Relaxed point defects in Al3Ni4Si2 (R-3m)

Each is one defect in a periodic cell, named by the atoms that it adds and removes. Nearby atoms may have rearranged, and its site needn't be the most stable one. Unless it was free, the lattice is the bulk crystal's, which may come from another functional.

One interstitial He atom (Al21HeNi28Si14), relaxed in r2SCAN with the lattice free:
64
Lattice="4.0045 4.6239 8.004 6.0067 -1.1559 -8.0037 -2.0022 5.7802 -8.0034" pbc="T T T"
Al 3.975 4.622 -13.55
Ni 3.975 4.622 -10.967
Al 3.975 2.308 -10.375
Al 1.972 5.779 -10.375
Al 5.979 5.778 -10.375
Ni 1.983 3.459 -9.496
Ni 5.978 3.478 -9.496
Ni 3.964 6.928 -9.495
Si 5.977 1.216 -8.713
Si 0.025 4.591 -8.713
Si 3.975 4.622 -8.706
Si 5.924 8.058 -8.713
Si 1.977 3.465 -7.253
Si 5.976 3.469 -7.253
Si 3.973 6.931 -7.253
Ni 5.977 1.169 -6.469
Ni -0.016 4.615 -6.469
Ni 3.975 4.622 -6.472
Ni 5.964 8.081 -6.469
Al 3.975 2.311 -5.599
Al 1.974 5.777 -5.599
Al 5.977 5.777 -5.599
Ni 3.977 -0.004 -4.995
Ni 1.977 3.467 -4.98
Ni 5.974 3.468 -4.98
Ni -0.032 6.933 -4.994
Ni 3.974 6.93 -4.98
Ni 7.98 6.936 -4.994
Al 1.976 1.155 -3.983
Al 5.977 1.157 -3.982
Al -0.027 4.62 -3.982
Al 3.975 4.622 -3.982
Al 7.977 4.623 -3.983
Al 1.973 8.087 -3.983
Al 5.975 8.088 -3.982
Ni -0.03 2.308 -2.97
Ni 3.976 2.314 -2.984
Ni 7.982 2.31 -2.971
Ni 1.976 5.775 -2.984
Ni 5.973 5.776 -2.984
Ni 3.974 9.247 -2.97
Al 1.974 3.466 -2.366
Al 5.977 3.466 -2.365
Al 3.975 6.933 -2.365
Ni 1.985 1.161 -1.496
Ni 3.975 4.622 -1.493
Ni 7.967 4.628 -1.496
Ni 1.974 8.075 -1.496
Si 3.978 2.313 -0.711
Si 1.974 5.774 -0.711
Si 5.973 5.778 -0.711
He 9.982 3.465 0.021
Si 2.027 1.186 0.748
Si 3.975 4.622 0.741
Si 7.925 4.652 0.748
Si 1.974 8.027 0.749
Ni 3.986 2.315 1.531
Ni 1.972 5.765 1.531
Ni 5.967 5.784 1.531
Al 1.971 3.465 2.411
Al 5.979 3.465 2.411
Al 3.975 6.935 2.411
Ni 3.975 4.621 3.002
Al 3.975 4.621 5.585
